Relaxed structures: amorphous Be0.7Si0.3O1.3 on 4H-SiC

The learned potential PET-MAD made the insulator by melting and quenching. DFT then relaxed each cell, the stacks only partly.

A periodic stack with two interfaces, and hydrogen caps where the channel is cut (Be38C120H24O82Si136), relaxed in r2SCAN:
400
Lattice="9.2284 5.328 0 -9.2284 5.328 0 0 0 45.4993" pbc="T T T"
Si -1.558 2.635 0.039
Si 6.141 5.33 0.04
Si 9.21 5.33 -0.001
Si -6.151 5.361 0.002
Si -1.551 7.959 0.038
Si 1.554 7.974 0.029
Si -3.082 5.323 0.053
Si -0.021 5.326 0.105
C -0.006 1.77 0.629
C 3.038 1.81 0.581
C -7.698 4.444 0.578
C -4.625 4.442 0.611
C 4.621 4.439 0.627
C 1.526 4.464 0.638
C 3.071 7.073 0.622
C -1.544 9.745 0.614
C -1.55 4.412 0.65
C -3.095 7.097 0.652
C 0.001 7.106 0.653
C 6.133 7.103 0.656
Si 0.004 1.774 2.512
Si 3.066 1.785 2.487
Si -7.693 4.444 2.502
Si -4.614 4.441 2.51
Si -1.54 4.428 2.536
Si 1.539 4.445 2.52
Si 4.616 4.442 2.511
Si -3.084 7.105 2.524
Si 0.004 7.104 2.535
Si 3.076 7.091 2.509
Si 6.147 7.103 2.526
Si -1.54 9.761 2.516
C -1.538 0.888 3.142
C 1.538 0.888 3.142
C -6.152 3.552 3.142
C -3.076 3.552 3.142
C 0 3.552 3.142
C 3.076 3.552 3.142
C 6.152 3.552 3.142
C -4.614 6.216 3.142
C -1.538 6.216 3.142
C 1.538 6.216 3.142
C 4.614 6.216 3.142
C 0 8.88 3.142
Si -1.538 0.888 5.036
Si 1.538 0.888 5.036
Si -6.152 3.552 5.036
Si -3.076 3.552 5.036
Si 0 3.552 5.036
Si 3.076 3.552 5.036
Si 6.152 3.552 5.036
Si -4.614 6.216 5.036
Si -1.538 6.216 5.036
Si 1.538 6.216 5.036
Si 4.614 6.216 5.036
Si 0 8.88 5.036
C -3.076 1.776 5.666
C 0 1.776 5.666
C 3.076 1.776 5.666
C -7.69 4.44 5.666
C -4.614 4.44 5.666
C -1.538 4.44 5.666
C 1.538 4.44 5.666
C 4.614 4.44 5.666
C 7.69 4.44 5.666
C -3.076 7.104 5.666
C 0 7.104 5.666
C 3.076 7.104 5.666
Si -3.076 1.776 7.554
Si 0 1.776 7.554
Si 3.076 1.776 7.554
Si -7.69 4.44 7.554
Si -4.614 4.44 7.554
Si -1.538 4.44 7.554
Si 1.538 4.44 7.554
Si 4.614 4.44 7.554
Si 7.69 4.44 7.554
Si -3.076 7.104 7.554
Si 0 7.104 7.554
Si 3.076 7.104 7.554
C 0 0 8.178
C -4.614 2.664 8.178
C -1.538 2.664 8.178
C 1.538 2.664 8.178
C 4.614 2.664 8.178
C -6.152 5.328 8.178
C -3.076 5.328 8.178
C 0 5.328 8.178
C 3.076 5.328 8.178
C 6.152 5.328 8.178
C -1.538 7.992 8.178
C 1.538 7.992 8.178
Si 0 0 10.071
Si -4.614 2.664 10.071
Si -1.538 2.664 10.071
Si 1.538 2.664 10.071
Si 4.614 2.664 10.071
Si -6.152 5.328 10.071
Si -3.076 5.328 10.071
Si 0 5.328 10.071
Si 3.076 5.328 10.071
Si 6.152 5.328 10.071
Si -1.538 7.992 10.071
Si 1.538 7.992 10.071
C -3.076 1.776 10.702
C 0 1.776 10.702
C 3.076 1.776 10.702
C -7.69 4.44 10.702
C -4.614 4.44 10.702
C -1.538 4.44 10.702
C 1.538 4.44 10.702
C 4.614 4.44 10.702
C 7.69 4.44 10.702
C -3.076 7.104 10.702
C 0 7.104 10.702
C 3.076 7.104 10.702
H -3.076 1.776 11.772
H 0 1.776 11.772
H 3.076 1.776 11.772
H -7.69 4.44 11.772
H -4.614 4.44 11.772
H -1.538 4.44 11.772
H 1.538 4.44 11.772
H 4.614 4.44 11.772
H 7.69 4.44 11.772
H -3.076 7.104 11.772
H 0 7.104 11.772
H 3.076 7.104 11.772
H -3.076 1.776 15.632
H 0 1.776 15.632
H 3.076 1.776 15.632
H -7.69 4.44 15.632
H -4.614 4.44 15.632
H -1.538 4.44 15.632
H 1.538 4.44 15.632
H 4.614 4.44 15.632
H 7.69 4.44 15.632
H -3.076 7.104 15.632
H 0 7.104 15.632
H 3.076 7.104 15.632
C -3.076 1.776 16.702
C 0 1.776 16.702
C 3.076 1.776 16.702
C -7.69 4.44 16.702
C -4.614 4.44 16.702
C -1.538 4.44 16.702
C 1.538 4.44 16.702
C 4.614 4.44 16.702
C 7.69 4.44 16.702
C -3.076 7.104 16.702
C 0 7.104 16.702
C 3.076 7.104 16.702
Si 0 0 17.333
Si -4.614 2.664 17.333
Si -1.538 2.664 17.333
Si 1.538 2.664 17.333
Si 4.614 2.664 17.333
Si -6.152 5.328 17.333
Si -3.076 5.328 17.333
Si 0 5.328 17.333
Si 3.076 5.328 17.333
Si 6.152 5.328 17.333
Si -1.538 7.992 17.333
Si 1.538 7.992 17.333
C 0 0 19.227
C -4.614 2.664 19.227
C -1.538 2.664 19.227
C 1.538 2.664 19.227
C 4.614 2.664 19.227
C -6.152 5.328 19.227
C -3.076 5.328 19.227
C 0 5.328 19.227
C 3.076 5.328 19.227
C 6.152 5.328 19.227
C -1.538 7.992 19.227
C 1.538 7.992 19.227
Si -3.076 1.776 19.85
Si 0 1.776 19.85
Si 3.076 1.776 19.85
Si -7.69 4.44 19.85
Si -4.614 4.44 19.85
Si -1.538 4.44 19.85
Si 1.538 4.44 19.85
Si 4.614 4.44 19.85
Si 7.69 4.44 19.85
Si -3.076 7.104 19.85
Si 0 7.104 19.85
Si 3.076 7.104 19.85
C -3.076 1.776 21.738
C 0 1.776 21.738
C 3.076 1.776 21.738
C -7.69 4.44 21.738
C -4.614 4.44 21.738
C -1.538 4.44 21.738
C 1.538 4.44 21.738
C 4.614 4.44 21.738
C 7.69 4.44 21.738
C -3.076 7.104 21.738
C 0 7.104 21.738
C 3.076 7.104 21.738
Si -1.538 0.888 22.369
Si 1.538 0.888 22.369
Si -6.152 3.552 22.369
Si -3.076 3.552 22.369
Si 0 3.552 22.369
Si 3.076 3.552 22.369
Si 6.152 3.552 22.369
Si -4.614 6.216 22.369
Si -1.538 6.216 22.369
Si 1.538 6.216 22.369
Si 4.614 6.216 22.369
Si 0 8.88 22.369
C -1.538 0.888 24.262
C 1.538 0.888 24.262
C -6.152 3.552 24.262
C -3.076 3.552 24.262
C 0 3.552 24.262
C 3.076 3.552 24.262
C 6.152 3.552 24.262
C -4.614 6.216 24.262
C -1.538 6.216 24.262
C 1.538 6.216 24.262
C 4.614 6.216 24.262
C 0 8.88 24.262
Si -3.074 1.78 24.882
Si 0.013 1.777 24.929
Si -4.617 4.434 24.872
Si -1.542 4.43 24.91
Si 1.529 4.447 24.913
Si 4.607 4.44 24.922
Si 7.693 4.446 24.902
Si -6.142 7.103 24.884
Si -3.07 7.099 24.875
Si 0.007 7.105 24.881
Si 3.075 7.103 24.861
Si 1.538 9.764 24.857
C -3.063 1.778 26.748
C -4.622 4.419 26.719
C -3.03 7.092 26.732
C 3.078 7.101 26.703
C 1.543 9.764 26.697
C -1.55 4.41 26.823
C 1.506 4.463 26.842
C 7.696 4.467 26.822
C -6.102 7.104 26.756
C 0.024 7.123 26.761
C 0.054 1.782 26.905
C 4.591 4.435 26.872
Si -6.139 5.309 27.347
Si -1.518 8.003 27.346
Si 1.584 8.014 27.336
Si -1.552 2.631 27.442
Si 1.658 2.69 27.433
Si -9.16 5.289 27.425
Si -3.124 5.3 27.389
Si -0.067 5.375 27.43
Si 3.029 5.392 27.433
Si 6.132 5.356 27.406
Si -4.538 7.936 27.401
Si 4.607 7.984 27.362
O -6.286 5.239 28.933
O -3.282 5.316 28.968
O 6.096 5.505 29.047
O -4.382 7.714 29.028
O 4.498 7.789 28.95
O -1.444 7.991 28.989
O 1.808 8.149 28.986
O -1.649 2.406 29.119
O 2.061 2.852 29.074
O -0.326 5.599 29.057
O 2.787 5.694 29.064
O 0.342 10.43 29.069
Be -7.374 4.339 29.508
Be 3.13 7.305 29.54
Be 3.672 2.601 29.989
Be -3.75 6.371 29.951
Si 6.683 6.671 30.001
Si -1.054 6.76 29.955
Be 2.421 4.731 30.232
Be -0.001 0.517 30.347
Be 1.161 2.86 30.325
O 3.713 4.014 30.79
O 7.817 5.853 30.901
O -2.381 6.445 30.917
O 1.065 1.466 30.997
O 1.151 4.198 31.015
O -5.444 6.657 30.962
O -0.105 7.135 31.215
O 5.799 7.237 31.221
O 3.157 7.437 31.168
O -7.172 4.47 31.25
Si -6.789 6.028 31.584
Be 7.458 4.665 31.855
O 6.099 4.074 32.05
Be 2.283 8.43 31.987
Si 4.469 7.189 32.117
Si 4.54 4.239 32.181
Be -1.362 6.282 32.163
Be 0.464 4.219 32.383
Be -0.024 8.033 32.503
O -0.666 9.442 32.717
O -0.801 4.948 32.787
O 4.214 5.726 32.783
O 3.909 3.206 33.237
O -6.821 6.356 33.186
O 1.463 7.877 33.178
O -4.8 2.973 33.256
O -1.18 7.222 33.546
O 1.24 3.417 33.574
Si 2.59 2.518 33.812
Be -1.344 8.74 33.941
Be 1.382 6.753 34.1
Be -0.831 5.786 34.176
Be -4.22 3.546 34.505
O 0.727 5.645 34.779
Be 0.658 4.091 34.89
O -4.534 4.937 35.087
Be -3.405 5.983 35.125
O -2.007 5.281 35.175
O -1.162 9.343 35.344
O 2.799 2.525 35.414
O -3.043 2.794 35.382
O -3.706 7.417 35.407
O -0.359 3.353 35.747
Si -1.849 3.848 35.948
Be 8.18 5.27 36.222
Si 4.224 2.438 36.252
Be -5.442 4.919 36.304
Be 5.997 6.88 36.316
Be -0.109 8.763 36.303
O -6.039 3.513 36.606
O 7.203 6.18 36.926
O 0.235 7.481 36.963
O 0.307 10.188 36.988
O -5.398 6.346 37.141
O 4.681 6.494 37.086
O 4.377 3.728 37.166
O -2.302 4.069 37.502
Si 3.696 7.725 37.638
Be 5.005 4.92 37.804
Be -6.116 6.745 38.418
O 2.461 6.939 38.361
Si 0.879 7.302 38.399
Be 7.134 6.069 38.547
Si -8.597 5.016 38.561
O -4.614 3.255 38.677
Si -3.034 3.61 38.849
O 6.068 4.872 38.968
O -7.317 5.886 38.961
O 0.803 8.829 39.175
O -0.632 0.397 39.282
O -2.364 2.192 39.367
O 3.15 2.467 39.519
O -0.014 6.562 39.525
Be -2.783 8.935 39.899
O -2.987 4.744 39.994
Be 2.189 1.545 40.245
O -3.617 7.721 40.346
Be -0.196 8.117 40.395
Be 4.161 3.021 40.548
Be 8.086 5.181 40.65
O -1.403 9.037 40.615
Be -2.601 1.955 40.882
Be -3.144 6.301 40.85
Be 0.153 6.033 41.092
Be -3.836 4.192 41.21
O -3.719 2.709 41.535
O 3.789 4.102 41.601
O 0.596 7.557 41.602
O 1.135 4.955 41.734
O -4.522 5.475 41.694
O -1.598 6.097 41.675
O 7.557 6.257 41.656
O -7.019 6.517 41.662
O -6.624 3.957 41.822
Be 2.713 5.233 41.925
O 3.117 6.806 41.953
Si -6.06 5.42 42.298
Si 1.965 7.908 42.356
Be 4.462 7.465 42.519
Be 3.969 3.861 43.119
Be 0.808 4.265 43.081
Si -1.579 6.192 43.279
Si 7.645 6.221 43.308
O 1.24 3.021 43.846
O 3.139 5.03 43.837
O 8.973 5.438 43.836
O -1.585 2.419 43.876
O 4.643 2.748 43.861
O -0.213 5.345 43.888
O -6.104 5.42 43.89
O -2.842 5.398 43.917
O 6.317 5.452 43.872
O -1.498 7.688 43.899
O 1.581 7.934 43.907
O 4.55 7.957 43.905
Si 1.475 2.72 45.424
Si 4.611 2.664 45.468
Si 3.083 5.289 45.462
Si 4.592 7.978 45.494

A periodic stack with two interfaces, and hydrogen caps where the channel is cut (Be38C120H24O82Si136), relaxed in r2SCAN:
400
Lattice="9.2284 5.328 0 -9.2284 5.328 0 0 0 44.653" pbc="T T T"
Si -6.197 5.285 0.003
Si -3.126 5.335 0.003
Si 0.001 5.316 -0.001
Si 3.053 5.328 0.015
Si 1.495 8.024 0.043
Si -0.042 0.054 0.064
Si 1.55 2.679 0.059
Si 4.606 7.987 0.07
C -0.013 1.824 0.633
C -4.646 4.437 0.642
C -1.563 4.448 0.559
C 4.601 4.425 0.571
C 7.668 4.448 0.606
C -6.133 7.083 0.567
C -3.038 7.104 0.63
C -0.01 7.094 0.595
C 3.047 7.11 0.612
C 1.532 4.448 0.686
C 6.131 7.1 0.685
C 1.493 9.789 0.67
Si -0.006 1.788 2.515
Si -7.698 4.444 2.533
Si -4.62 4.44 2.522
Si -1.542 4.441 2.486
Si 1.536 4.443 2.539
Si 4.613 4.435 2.493
Si 7.683 4.437 2.499
Si -6.145 7.096 2.496
Si -3.063 7.105 2.503
Si -0.006 7.1 2.499
Si 3.07 7.101 2.514
Si 6.153 7.102 2.53
C -1.538 0.888 3.142
C 1.538 0.888 3.142
C -6.152 3.552 3.142
C -3.076 3.552 3.142
C 0 3.552 3.142
C 3.076 3.552 3.142
C 6.152 3.552 3.142
C -4.614 6.216 3.142
C -1.538 6.216 3.142
C 1.538 6.216 3.142
C 4.614 6.216 3.142
C 0 8.88 3.142
Si -1.538 0.888 5.036
Si 1.538 0.888 5.036
Si -6.152 3.552 5.036
Si -3.076 3.552 5.036
Si 0 3.552 5.036
Si 3.076 3.552 5.036
Si 6.152 3.552 5.036
Si -4.614 6.216 5.036
Si -1.538 6.216 5.036
Si 1.538 6.216 5.036
Si 4.614 6.216 5.036
Si 0 8.88 5.036
C -3.076 1.776 5.666
C 0 1.776 5.666
C 3.076 1.776 5.666
C -7.69 4.44 5.666
C -4.614 4.44 5.666
C -1.538 4.44 5.666
C 1.538 4.44 5.666
C 4.614 4.44 5.666
C 7.69 4.44 5.666
C -3.076 7.104 5.666
C 0 7.104 5.666
C 3.076 7.104 5.666
Si -3.076 1.776 7.554
Si 0 1.776 7.554
Si 3.076 1.776 7.554
Si -7.69 4.44 7.554
Si -4.614 4.44 7.554
Si -1.538 4.44 7.554
Si 1.538 4.44 7.554
Si 4.614 4.44 7.554
Si 7.69 4.44 7.554
Si -3.076 7.104 7.554
Si 0 7.104 7.554
Si 3.076 7.104 7.554
C 0 0 8.178
C -4.614 2.664 8.178
C -1.538 2.664 8.178
C 1.538 2.664 8.178
C 4.614 2.664 8.178
C -6.152 5.328 8.178
C -3.076 5.328 8.178
C 0 5.328 8.178
C 3.076 5.328 8.178
C 6.152 5.328 8.178
C -1.538 7.992 8.178
C 1.538 7.992 8.178
Si 0 0 10.071
Si -4.614 2.664 10.071
Si -1.538 2.664 10.071
Si 1.538 2.664 10.071
Si 4.614 2.664 10.071
Si -6.152 5.328 10.071
Si -3.076 5.328 10.071
Si 0 5.328 10.071
Si 3.076 5.328 10.071
Si 6.152 5.328 10.071
Si -1.538 7.992 10.071
Si 1.538 7.992 10.071
C -3.076 1.776 10.702
C 0 1.776 10.702
C 3.076 1.776 10.702
C -7.69 4.44 10.702
C -4.614 4.44 10.702
C -1.538 4.44 10.702
C 1.538 4.44 10.702
C 4.614 4.44 10.702
C 7.69 4.44 10.702
C -3.076 7.104 10.702
C 0 7.104 10.702
C 3.076 7.104 10.702
H -3.076 1.776 11.772
H 0 1.776 11.772
H 3.076 1.776 11.772
H -7.69 4.44 11.772
H -4.614 4.44 11.772
H -1.538 4.44 11.772
H 1.538 4.44 11.772
H 4.614 4.44 11.772
H 7.69 4.44 11.772
H -3.076 7.104 11.772
H 0 7.104 11.772
H 3.076 7.104 11.772
H -3.076 1.776 15.632
H 0 1.776 15.632
H 3.076 1.776 15.632
H -7.69 4.44 15.632
H -4.614 4.44 15.632
H -1.538 4.44 15.632
H 1.538 4.44 15.632
H 4.614 4.44 15.632
H 7.69 4.44 15.632
H -3.076 7.104 15.632
H 0 7.104 15.632
H 3.076 7.104 15.632
C -3.076 1.776 16.702
C 0 1.776 16.702
C 3.076 1.776 16.702
C -7.69 4.44 16.702
C -4.614 4.44 16.702
C -1.538 4.44 16.702
C 1.538 4.44 16.702
C 4.614 4.44 16.702
C 7.69 4.44 16.702
C -3.076 7.104 16.702
C 0 7.104 16.702
C 3.076 7.104 16.702
Si 0 0 17.333
Si -4.614 2.664 17.333
Si -1.538 2.664 17.333
Si 1.538 2.664 17.333
Si 4.614 2.664 17.333
Si -6.152 5.328 17.333
Si -3.076 5.328 17.333
Si 0 5.328 17.333
Si 3.076 5.328 17.333
Si 6.152 5.328 17.333
Si -1.538 7.992 17.333
Si 1.538 7.992 17.333
C 0 0 19.227
C -4.614 2.664 19.227
C -1.538 2.664 19.227
C 1.538 2.664 19.227
C 4.614 2.664 19.227
C -6.152 5.328 19.227
C -3.076 5.328 19.227
C 0 5.328 19.227
C 3.076 5.328 19.227
C 6.152 5.328 19.227
C -1.538 7.992 19.227
C 1.538 7.992 19.227
Si -3.076 1.776 19.85
Si 0 1.776 19.85
Si 3.076 1.776 19.85
Si -7.69 4.44 19.85
Si -4.614 4.44 19.85
Si -1.538 4.44 19.85
Si 1.538 4.44 19.85
Si 4.614 4.44 19.85
Si 7.69 4.44 19.85
Si -3.076 7.104 19.85
Si 0 7.104 19.85
Si 3.076 7.104 19.85
C -3.076 1.776 21.738
C 0 1.776 21.738
C 3.076 1.776 21.738
C -7.69 4.44 21.738
C -4.614 4.44 21.738
C -1.538 4.44 21.738
C 1.538 4.44 21.738
C 4.614 4.44 21.738
C 7.69 4.44 21.738
C -3.076 7.104 21.738
C 0 7.104 21.738
C 3.076 7.104 21.738
Si -1.538 0.888 22.369
Si 1.538 0.888 22.369
Si -6.152 3.552 22.369
Si -3.076 3.552 22.369
Si 0 3.552 22.369
Si 3.076 3.552 22.369
Si 6.152 3.552 22.369
Si -4.614 6.216 22.369
Si -1.538 6.216 22.369
Si 1.538 6.216 22.369
Si 4.614 6.216 22.369
Si 0 8.88 22.369
C -1.538 0.888 24.262
C 1.538 0.888 24.262
C -6.152 3.552 24.262
C -3.076 3.552 24.262
C 0 3.552 24.262
C 3.076 3.552 24.262
C 6.152 3.552 24.262
C -4.614 6.216 24.262
C -1.538 6.216 24.262
C 1.538 6.216 24.262
C 4.614 6.216 24.262
C 0 8.88 24.262
Si 4.615 4.424 24.843
Si -3.081 1.783 24.923
Si 0.002 1.774 24.907
Si 3.073 1.781 24.881
Si -4.613 4.432 24.906
Si -1.515 4.438 24.912
Si 1.528 4.435 24.875
Si 7.691 4.442 24.871
Si -7.681 4.451 24.888
Si -3.074 7.105 24.901
Si -0.001 7.098 24.897
Si 3.073 7.106 24.869
C 1.531 4.433 26.745
C 4.618 4.404 26.695
C 7.694 4.45 26.73
C 0.003 1.766 26.809
C 3.071 1.796 26.758
C -4.6 4.424 26.808
C -1.468 4.432 26.805
C -7.65 4.472 26.775
C -3.06 7.098 26.812
C 0.01 7.11 26.812
C 3.057 7.091 26.759
C 6.127 7.109 26.892
Si 3.09 5.287 27.251
Si 6.136 5.28 27.319
Si 1.542 8.03 27.325
Si 1.531 2.665 27.415
Si -3.015 5.291 27.4
Si -6.102 5.381 27.409
Si -4.62 7.966 27.388
Si -1.517 8.018 27.387
Si 0.006 10.647 27.423
Si -1.511 2.664 27.466
Si 0.066 5.348 27.513
Si 4.541 7.988 27.471
O 5.935 4.933 28.935
O 3.147 5.084 28.886
O 1.558 2.877 29.049
O -2.856 5.188 28.959
O -5.922 5.612 29.026
O -1.38 8.228 29.026
O 1.522 8.199 29.016
O -0.013 10.462 29.017
O -1.411 2.646 29.083
O -4.686 7.946 29.088
O 4.145 7.914 29.116
O 0.46 5.375 29.157
Be 1.779 4.417 29.432
Be 4.481 4.752 29.626
Be 0.115 9.054 29.669
Be -2.34 9.246 29.664
Si -5.205 6.659 30.087
Si 2.809 7.988 30.056
Be -2.959 5.117 30.42
Si -1.505 2.551 30.693
Be 1.528 2.684 30.744
Be 0.849 5.667 30.894
O 1.792 4.341 31.04
O -4.043 6.023 30.983
O 2.306 6.734 30.981
O 2.905 1.888 31.145
O -6.301 3.863 31.104
O 6.828 4.214 31.131
O 4.494 5.082 31.099
O -2.62 1.55 31.179
O -1.949 4.093 31.207
O 0.149 8.919 31.189
O 0.008 2.16 31.327
Be 5.965 5.535 31.293
Be 3.099 5.201 31.685
Si -1.122 9.273 32.119
Be 0.124 0.889 32.333
O 0.359 6.235 32.33
Si -6.839 4.323 32.563
O -7.668 5.715 32.614
Be 1.848 6.877 32.592
Be -2.287 4.263 32.722
Be -6.199 6.59 32.716
O 8.304 5.306 32.92
O -1.573 7.98 32.973
O 2.968 5.841 33.173
O -3.437 3.4 33.294
O -5.545 5.016 33.253
Si -0.843 6.613 33.411
O 1.862 8.319 33.38
O -1.881 5.425 33.566
O 3.545 2.151 33.794
Be -4.343 4.529 33.977
Si 3.652 5.792 34.67
Be 1.109 8.119 34.737
Si -3.295 2.735 34.812
O -0.071 7.058 34.79
O 4.833 6.868 34.867
Si 3.324 2.971 35.097
O 4.251 4.337 35.053
O 1.804 3.573 35.159
O -1.827 2.58 35.303
O -4.041 4.111 35.471
O 2.356 6.09 35.664
O 1.004 8.692 36.113
Si 1.544 4.741 36.24
Be -0.062 7.551 36.338
O 3.498 2.2 36.546
Be -1.023 3.247 36.489
O -0.015 4.774 36.513
Be -3.529 4.631 36.86
Be -5.774 6.064 37.128
O -0.046 2.248 37.159
O -7.283 5.614 37.226
Be 1.523 9.442 37.312
O -2.123 4.213 37.417
O 2.401 4.466 37.627
O -4.607 5.301 37.732
O -0.458 6.992 37.656
Be -0.803 5.422 37.775
Si 0.829 1.274 38.002
Be 3.03 3.011 37.961
O 6.746 4.631 38.433
Be 2.888 5.661 38.537
O 1.485 8.801 38.712
O -0.081 0.206 38.836
O 4.371 3.111 38.763
Be -2.298 3.411 38.815
O 4.383 5.755 38.811
O -2.465 1.913 38.915
O 1.883 2.223 38.909
Be 0.387 7.479 38.929
O -5.043 2.969 38.953
Be -4.41 4.392 39.029
Si 5.321 4.435 39.032
Be 7.531 5.844 39.085
O 1.793 6.449 39.297
O -0.58 5.155 39.421
Be 5.234 7.131 39.406
Be 2.726 8.121 39.475
Be 0.4 9.493 39.71
O -3.051 4.425 39.771
Be 0.864 5.331 39.889
Be -1.97 5.421 40.158
O -0.3 8.131 40.22
Be 1.267 2.745 40.262
Be 4.591 2.689 40.26
O 5.364 4.051 40.666
O 1.567 4.245 40.821
O 7.614 5.465 40.899
O -4.82 6.66 40.865
O 0.238 2.006 40.994
O 5.304 6.827 41.048
O -8.191 4.837 41.077
O -2.295 6.651 41.097
O 2.959 8.439 41.082
Be -1.197 7.753 41.433
Be 6.098 5.248 41.473
Si -0.218 0.611 41.562
Be 4.174 7.655 41.68
Si -3.699 6.616 42.028
Si 2.058 9.349 42.095
Be -3.136 1.857 42.524
Si 1.566 4.4 42.461
O -1.395 8.083 42.942
O -1.824 2.538 43.006
O -6.337 5.082 43.005
O 0.225 5.175 42.993
O 2.853 5.258 43.003
O -3.376 5.38 43.028
O 6.066 5.563 43.027
O -4.264 7.836 43.004
O -0.06 0.224 43.11
O 1.656 2.903 43.079
O 4.692 7.916 43.094
O 1.433 8.214 43.064
Si -1.511 8.015 44.545
Si -1.593 2.656 44.597
Si 6.134 5.35 44.641
Si -4.55 7.962 44.621
